Relaxed structures: Cu2Cr3SbSe8

One point defect at a time was put into Cu2Cr3SbSe8: Cu vacancy; Se vacancy (next to 3 Cr and 1 Cu); Se vacancy (next to 2 Cr, 1 Cu and 1 Sb). The perfect cell has 28 atoms. Its lattice was held, and the atoms relaxed.

Cu2Cr3SbSe8 (R-3m), spin-polarized, relaxed in r2SCAN:
{"group": "R-3m", "cell": {"a": 7.419, "c": 18.584}, "sites": [["Cr", "9d", 0, 0.5, 0.5], ["Cu", "6c", 0, 0, 0.3699], ["Sb", "3a", 0, 0, 0], ["Se", "6c", 0, 0, 0.2412], ["Se", "18h", 0.0072, 0.5036, 0.7578]]}

A neutral Cu vacancy in Cu2Cr3SbSe8 (R-3m), 28-atom cell, spin-polarized, relaxed in r2SCAN:
27
Lattice="-7.4186 0 0 -3.7093 6.4247 0 0 -4.2831 -12.3894" pbc="T T T"
Cu -7.419 0 -11.707
Se -7.419 -2.186 -10.704
Se -3.709 -2.142 -10.68
Se -9.312 1.093 -10.704
Se -5.525 1.093 -10.704
Cr -3.709 0.017 -9.285
Cr -9.288 3.204 -9.285
Cr -5.549 3.204 -9.285
Se -5.506 -1.104 -7.869
Se -1.912 -1.104 -7.869
Se -3.709 2.142 -7.93
Se -7.419 2.208 -7.869
Cu -7.419 0 -6.899
Sb -7.419 4.283 -6.081
Se -7.419 0 -4.494
Se -3.709 -0.023 -4.502
Se -9.254 3.224 -4.502
Se -5.584 3.224 -4.502
Cr -7.419 2.176 -3.121
Cr -9.243 5.337 -3.121
Cr -5.594 5.337 -3.121
Se -5.602 1.049 -1.7
Se -1.816 1.049 -1.7
Se -7.419 4.283 -1.699
Se -3.709 4.327 -1.7
Cu -3.709 2.142 -0.678
Sb -7.419 0 -0.019

A neutral Cu vacancy in Cu2Cr3SbSe8 (R-3m), 28-atom cell, spin-polarized, relaxed in PBEsol:
27
Lattice="-7.2752 0 0 -3.6376 6.3005 0 0 -4.2004 -12.375" pbc="T T T"
Cu -7.275 0 -11.687
Se -7.275 -2.138 -10.653
Se -3.638 -2.1 -10.667
Se -9.127 1.069 -10.653
Se -5.424 1.069 -10.653
Cr -3.638 0.02 -9.274
Cr -9.111 3.14 -9.274
Cr -5.439 3.14 -9.274
Se -5.415 -1.074 -7.909
Se -1.861 -1.074 -7.909
Se -7.275 2.148 -7.909
Se -3.638 2.1 -7.919
Cu -7.275 0 -6.865
Sb -7.275 4.2 -6.093
Se -7.275 0 -4.47
Se -3.638 0.009 -4.457
Se -9.102 3.146 -4.457
Se -5.449 3.146 -4.457
Cr -7.275 2.152 -3.114
Cr -9.049 5.224 -3.114
Cr -5.502 5.224 -3.114
Se -5.482 1.035 -1.747
Se -1.793 1.035 -1.747
Se -7.275 4.2 -1.678
Se -3.638 4.23 -1.747
Cu -3.638 2.1 -0.667
Sb -7.275 0 -0.031

A neutral Se vacancy (next to 3 Cr and 1 Cu) in Cu2Cr3SbSe8 (R-3m), 28-atom cell, spin-polarized, relaxed in r2SCAN:
27
Lattice="-7.4186 0 0 -3.7093 6.4247 0 0 -4.2831 -12.3894" pbc="T T T"
Cu -7.419 0 -11.675
Se -3.709 -2.142 -10.833
Se -7.419 -2.202 -10.663
Se -9.325 1.101 -10.663
Se -5.512 1.101 -10.663
Cr -5.47 -3.158 -9.412
Cr -1.949 -3.158 -9.412
Cr -3.709 -0.109 -9.412
Se -5.53 -1.09 -7.932
Se -1.889 -1.09 -7.932
Se -7.419 2.181 -7.932
Cu -7.419 0 -6.86
Sb -3.709 -2.142 -6.27
Cu -3.709 2.142 -4.877
Se -3.709 -0.105 -4.483
Se -7.419 0 -4.48
Se -9.182 3.265 -4.483
Se -5.655 3.265 -4.483
Cr -7.419 2.147 -3.084
Cr -9.269 5.351 -3.084
Cr -5.569 5.351 -3.084
Se -5.612 1.043 -1.71
Se -1.806 1.043 -1.71
Se -7.419 4.283 -1.679
Se -3.709 4.339 -1.71
Cu -3.709 2.142 -0.815
Sb -7.419 0 -0.01

A neutral Se vacancy (next to 3 Cr and 1 Cu) in Cu2Cr3SbSe8 (R-3m), 28-atom cell, spin-polarized, relaxed in PBEsol:
27
Lattice="-7.2752 0 0 -3.6376 6.3005 0 0 -4.2004 -12.375" pbc="T T T"
Cu -7.275 0 -11.665
Se -3.638 -2.1 -10.844
Se -7.275 -2.148 -10.612
Se -9.135 1.074 -10.612
Se -5.415 1.074 -10.612
Cr -5.335 -3.08 -9.419
Cr -1.941 -3.08 -9.419
Cr -3.638 -0.141 -9.419
Se -5.432 -1.064 -7.958
Se -1.844 -1.064 -7.958
Se -7.275 2.129 -7.958
Cu -7.275 0 -6.841
Sb -3.638 -2.1 -6.266
Cu -3.638 2.1 -4.887
Se -7.275 0 -4.472
Se -3.638 -0.108 -4.436
Se -9 3.204 -4.436
Se -5.55 3.204 -4.436
Cr -7.275 2.108 -3.07
Cr -9.087 5.247 -3.07
Cr -5.463 5.247 -3.07
Se -5.5 1.025 -1.741
Se -1.776 1.025 -1.741
Se -7.275 4.2 -1.663
Se -3.638 4.25 -1.741
Cu -3.638 2.1 -0.821
Sb 0 0 0.001

A neutral Se vacancy (next to 2 Cr, 1 Cu and 1 Sb) in Cu2Cr3SbSe8 (R-3m), 28-atom cell, spin-polarized, relaxed in r2SCAN:
27
Lattice="-7.4186 0 0 -3.7093 6.4247 0 0 -4.2831 -12.3894" pbc="T T T"
Sb -3.707 2.14 -12.356
Cu -7.384 -0.02 -11.739
Se -7.373 -2.183 -10.67
Se -3.678 -2.159 -10.683
Se -9.278 1.073 -10.72
Se -5.505 1.053 -10.67
Cr -3.649 -0.037 -9.289
Cr -9.211 3.179 -9.289
Cr -5.54 3.199 -9.299
Se -3.669 2.118 -7.963
Se -1.818 -1.115 -7.912
Se -7.362 2.132 -7.912
Se -5.344 -1.197 -7.735
Cu -7.32 -0.057 -6.934
Sb -7.226 4.172 -6.046
Cu -3.325 1.919 -5.701
Se -3.815 0.004 -4.492
Se -7.534 0.067 -4.505
Se -9.329 3.302 -4.492
Cr -5.681 -1.003 -3.125
Cr -1.976 -0.879 -3.031
Cr -7.645 2.151 -3.031
Se -5.707 1.134 -1.771
Se -7.498 4.329 -1.769
Se -3.836 4.375 -1.771
Se -1.93 1.114 -1.601
Cu -3.855 2.226 -0.674

A neutral Se vacancy (next to 2 Cr, 1 Cu and 1 Sb) in Cu2Cr3SbSe8 (R-3m), 28-atom cell, spin-polarized, relaxed in PBEsol:
27
Lattice="-7.2752 0 0 -3.6376 6.3005 0 0 -4.2004 -12.375" pbc="T T T"
Sb -3.641 2.102 -12.346
Cu -7.236 -0.023 -11.745
Se -3.602 -2.121 -10.678
Se -9.082 1.043 -10.659
Se -7.213 -2.125 -10.598
Se -5.404 1.008 -10.598
Cr -3.577 -0.046 -9.275
Cr -9.024 3.12 -9.275
Cr -5.436 3.138 -9.277
Se -3.598 2.077 -7.965
Se -1.783 -1.098 -7.903
Se -7.215 2.093 -7.903
Se -5.195 -1.201 -7.719
Cu -7.142 -0.077 -6.937
Sb -6.965 4.022 -5.939
Cu -3.31 1.911 -5.707
Se -3.76 0.007 -4.489
Se -7.398 0.071 -4.524
Se -9.161 3.253 -4.489
Cr -5.588 -0.974 -3.132
Cr -1.953 -0.843 -3.041
Cr -7.522 2.113 -3.041
Se -5.607 1.14 -1.829
Se -7.368 4.254 -1.776
Se -3.79 4.286 -1.829
Se -1.917 1.107 -1.641
Cu -3.809 2.199 -0.664
